Relaxed point defects in MoNb2CN2 (Amm2)

Each is one defect in a periodic cell, named by the atoms that it adds and removes. Nearby atoms may have rearranged, and its site needn't be the most stable one. Unless it was free, the lattice is the bulk crystal's, which may come from another functional.

Cu in place of one Nb atom (C11CuMo11N22Nb21), relaxed in r2SCAN:
66
Lattice="-2.8527 -8.8392 0 -5.7054 -1.4732 7.6371 -5.7054 -1.4732 -7.6371" pbc="T T T"
C -7.132 -5.893 -6.81
Nb -8.558 -8.866 -5.099
Nb -8.56 -5.901 -5.088
Nb -5.704 -5.884 -5.088
Nb -5.705 -2.92 -5.099
N -10.032 -10.314 -4.325
N -4.231 -1.471 -4.325
N -7.141 -7.375 -4.209
N -7.122 -4.41 -4.209
Nb -11.321 -10.312 -2.522
Nb -8.558 -7.389 -2.489
Nb -5.703 -7.36 -2.509
Nb -8.561 -4.426 -2.509
Nb -5.705 -4.397 -2.489
Cu -5.705 -1.473 -2.489
Nb -2.942 -1.474 -2.522
N -4.293 -8.846 -1.698
N -9.981 -5.892 -1.694
N -7.132 -5.893 -1.698
N -4.283 -5.894 -1.694
N -9.971 -2.94 -1.698
N -10.032 -8.774 -1.638
N -7.084 -8.773 -1.64
N -7.179 -3.012 -1.64
N -4.232 -3.012 -1.638
Mo -11.408 -8.826 0
Mo -8.558 -8.84 -0.008
Mo -5.707 -8.83 -0.005
Mo -11.414 -5.886 0.002
Mo -8.558 -5.898 -0.002
Mo -5.705 -5.888 -0.002
Mo -2.85 -5.899 0.002
Mo -8.556 -2.956 -0.005
Mo -2.856 -2.959 0
Mo -5.705 -2.945 -0.008
C -12.846 -10.307 0.823
C -9.979 -10.312 0.816
C -9.979 -7.365 0.834
C -7.139 -7.369 0.83
C -4.275 -7.362 0.823
C -9.988 -4.424 0.823
C -7.124 -4.416 0.83
C -4.285 -4.42 0.834
C -4.285 -1.473 0.816
C -1.418 -1.479 0.823
Nb -11.411 -10.315 2.535
Nb -8.554 -7.366 2.546
Nb -5.704 -7.37 2.537
Nb -8.559 -4.415 2.537
Nb -5.71 -4.419 2.546
Nb -5.705 -1.473 2.545
Nb -2.853 -1.471 2.535
N -9.978 -8.836 3.422
N -7.113 -8.841 3.425
N -9.998 -5.878 3.428
N -7.132 -5.893 3.422
N -4.266 -5.908 3.428
N -7.151 -2.945 3.425
N -4.285 -2.95 3.422
Nb -8.541 -8.842 5.119
Nb -8.555 -5.9 5.128
Nb -5.708 -5.885 5.128
Nb -5.722 -2.943 5.119
N -7.113 -7.376 5.944
N -7.15 -4.409 5.944
Mo -5.705 -1.473 7.635

Cu in place of one Mo atom (C11CuMo10N22Nb22), relaxed in r2SCAN:
66
Lattice="-2.8527 -8.8392 0 -5.7054 -1.4732 7.6371 -5.7054 -1.4732 -7.6371" pbc="T T T"
Cu -5.705 -1.473 -7.472
C -7.132 -5.893 -6.815
Nb -8.559 -8.828 -5.109
Nb -8.56 -5.899 -5.091
Nb -5.703 -5.886 -5.091
Nb -5.705 -2.958 -5.109
N -9.979 -10.311 -4.228
N -7.138 -7.371 -4.216
N -7.125 -4.414 -4.216
N -4.285 -1.475 -4.228
Nb -11.409 -10.316 -2.529
Nb -8.555 -7.367 -2.517
Nb -5.707 -7.373 -2.528
Nb -8.557 -4.413 -2.528
Nb -5.709 -4.419 -2.517
Nb -5.705 -1.473 -2.525
Nb -2.854 -1.47 -2.529
N -4.347 -8.84 -1.782
N -9.917 -2.946 -1.782
N -9.974 -8.841 -1.689
N -7.123 -8.841 -1.688
N -9.99 -5.889 -1.685
N -7.132 -5.893 -1.687
N -4.273 -5.897 -1.685
N -7.14 -2.944 -1.688
N -4.29 -2.944 -1.689
Mo -11.406 -8.828 0.008
Mo -8.548 -8.842 -0.003
Mo -5.639 -8.841 -0.011
Mo -11.411 -5.877 0.013
Mo -8.555 -5.9 0.008
Mo -5.708 -5.885 0.008
Mo -2.852 -5.909 0.013
Mo -2.857 -2.957 0.008
Mo -8.624 -2.945 -0.011
Mo -5.716 -2.944 -0.003
C -9.994 -10.319 0.817
C -9.981 -7.383 0.824
C -7.116 -7.374 0.82
C -7.147 -4.412 0.82
C -4.283 -4.402 0.824
C -4.27 -1.466 0.817
C -12.792 -10.219 0.853
C -4.323 -7.273 0.852
C -9.94 -4.513 0.852
C -1.471 -1.567 0.853
Nb -11.411 -10.308 2.536
Nb -8.555 -7.374 2.547
Nb -5.705 -7.358 2.541
Nb -8.559 -4.428 2.541
Nb -5.708 -4.412 2.547
Nb -5.705 -1.473 2.545
Nb -2.853 -1.478 2.536
N -9.978 -8.837 3.418
N -7.147 -8.834 3.419
N -9.99 -5.891 3.424
N -7.132 -5.893 3.418
N -4.273 -5.894 3.424
N -7.117 -2.952 3.419
N -4.285 -2.949 3.418
Nb -8.558 -8.867 5.142
Nb -8.559 -5.904 5.123
Nb -5.704 -5.882 5.123
Nb -5.705 -2.918 5.142
N -7.136 -7.371 5.95
N -7.128 -4.415 5.95

Cu in place of one C atom (C10CuMo11N22Nb22), relaxed in r2SCAN:
66
Lattice="-2.8527 -8.8392 0 -5.7054 -1.4732 7.6371 -5.7054 -1.4732 -7.6371" pbc="T T T"
C -7.107 -5.929 -6.803
Nb -8.553 -8.842 -5.078
Nb -8.56 -5.895 -5.097
Nb -5.705 -5.893 -5.084
Nb -5.694 -2.944 -5.093
N -9.972 -10.315 -4.199
N -7.134 -7.364 -4.217
N -7.126 -4.419 -4.212
N -4.279 -1.473 -4.195
Nb -11.415 -10.309 -2.516
Nb -8.56 -7.357 -2.523
Nb -5.706 -7.359 -2.522
Nb -8.563 -4.421 -2.517
Nb -5.705 -4.426 -2.522
Nb -5.705 -1.473 -2.483
Nb -2.853 -1.474 -2.483
N -10.01 -8.829 -1.701
N -7.131 -8.807 -1.668
N -4.253 -8.832 -1.7
N -9.986 -5.888 -1.688
N -7.139 -5.887 -1.693
N -4.272 -5.899 -1.693
N -7.157 -2.953 -1.7
N -4.28 -2.979 -1.668
N -9.984 -2.946 -1.681
Mo -11.419 -8.844 0.004
Mo -8.641 -8.717 -0.017
Mo -5.621 -8.722 -0.018
Mo -11.402 -5.888 0.004
Mo -8.562 -5.871 0.004
Mo -5.705 -5.893 0.004
Mo -2.848 -5.914 0.004
Mo -5.79 -3.064 -0.018
Mo -2.77 -3.069 -0.017
Mo -11.398 -2.949 0.006
Mo -8.57 -2.944 0.006
Cu -4.279 -1.473 0.668
C -12.841 -10.318 0.833
C -10.003 -10.312 0.822
C -10.009 -7.33 0.834
C -7.133 -7.342 0.817
C -4.251 -7.339 0.838
C -9.981 -4.414 0.833
C -7.16 -4.446 0.838
C -4.278 -4.444 0.817
C -1.407 -1.473 0.822
Nb -11.422 -10.315 2.544
Nb -8.556 -7.364 2.54
Nb -5.705 -7.366 2.542
Nb -5.706 -4.419 2.542
Nb -8.617 -10.313 2.58
Nb -8.563 -4.417 2.559
Nb -2.794 -1.473 2.58
N -7.13 -8.85 3.416
N -9.99 -8.84 3.425
N -9.982 -5.895 3.42
N -7.132 -5.894 3.416
N -4.279 -5.892 3.416
N -7.144 -2.944 3.438
N -4.28 -2.936 3.416
Nb -8.553 -8.837 5.12
Nb -8.556 -5.902 5.114
Nb -5.705 -5.893 5.115
Nb -5.701 -2.95 5.121
N -7.13 -7.371 5.949
N -7.106 -4.43 5.936

Cu in place of one N atom (C11CuMo11N21Nb22), relaxed in r2SCAN:
66
Lattice="-2.8527 -8.8392 0 -5.7054 -1.4732 7.6371 -5.7054 -1.4732 -7.6371" pbc="T T T"
Mo -5.79 -1.514 -7.492
C -7.126 -5.91 -6.825
Nb -8.553 -8.833 -5.082
Nb -8.553 -5.897 -5.105
Nb -5.707 -5.895 -5.105
Nb -5.698 -2.962 -5.066
N -9.958 -10.304 -4.248
N -7.132 -7.365 -4.223
N -7.119 -4.433 -4.228
N -4.274 -1.473 -4.204
Nb -11.345 -10.247 -2.616
Nb -8.558 -7.359 -2.513
Nb -5.716 -7.366 -2.518
Nb -8.51 -4.431 -2.55
Nb -5.694 -4.416 -2.51
Nb -5.69 -1.474 -2.51
Nb -2.856 -1.466 -2.505
N -9.959 -8.822 -1.683
N -7.135 -8.835 -1.685
N -4.319 -8.837 -1.688
N -9.982 -5.872 -1.692
N -7.12 -5.894 -1.683
N -4.294 -5.886 -1.681
N -4.268 -2.951 -1.683
N -7.084 -2.947 -1.686
Cu -9.979 -2.817 -1.533
Mo -11.405 -8.863 -0.01
Mo -8.555 -8.835 -0.004
Mo -5.719 -8.842 -0.001
Mo -11.41 -5.892 0.004
Mo -8.558 -5.885 0.002
Mo -5.698 -5.894 0.001
Mo -2.848 -5.917 -0.01
Mo -2.85 -2.959 0.001
Mo -5.682 -2.949 0.003
Mo -8.465 -2.986 0.145
C -12.833 -10.349 0.838
C -9.947 -10.295 0.837
C -9.992 -7.369 0.808
C -7.136 -7.361 0.815
C -4.305 -7.349 0.833
C -4.262 -4.43 0.823
C -4.275 -1.475 0.819
C -1.461 -1.511 0.849
C -7.087 -4.454 0.85
C -9.982 -4.422 0.868
Nb -8.55 -10.305 2.533
Nb -8.558 -7.35 2.514
Nb -5.706 -7.345 2.519
Nb -5.691 -4.421 2.541
Nb -2.858 -1.474 2.537
Nb -11.412 -10.309 2.554
Nb -8.55 -4.428 2.574
N -10.009 -8.826 3.38
N -7.13 -8.802 3.369
N -9.981 -5.894 3.42
N -7.124 -5.885 3.419
N -4.272 -5.886 3.418
N -4.273 -2.952 3.404
N -7.134 -2.949 3.416
Nb -8.617 -8.775 5.019
Nb -8.551 -5.89 5.123
Nb -5.7 -5.882 5.124
Nb -5.745 -2.955 5.09
N -7.125 -7.371 5.92
N -7.139 -4.426 5.955
